Relaxed crystal structures

ZnScGaO4 (P4122), relaxed in r2SCAN+rVV10:
{"group": "P4_122", "cell": {"a": 6.02, "c": 8.488}, "sites": [["Sc", "4a", 0, 0.2612, 0], ["Ga", "4b", 0.5, 0.26, 0], ["Zn", "4c", 0.2499, 0.2499, 0.375], ["O", "8d", 0.9729, 0.2589, 0.2465], ["O", "8d", 0.5114, 0.262, 0.2331]]}
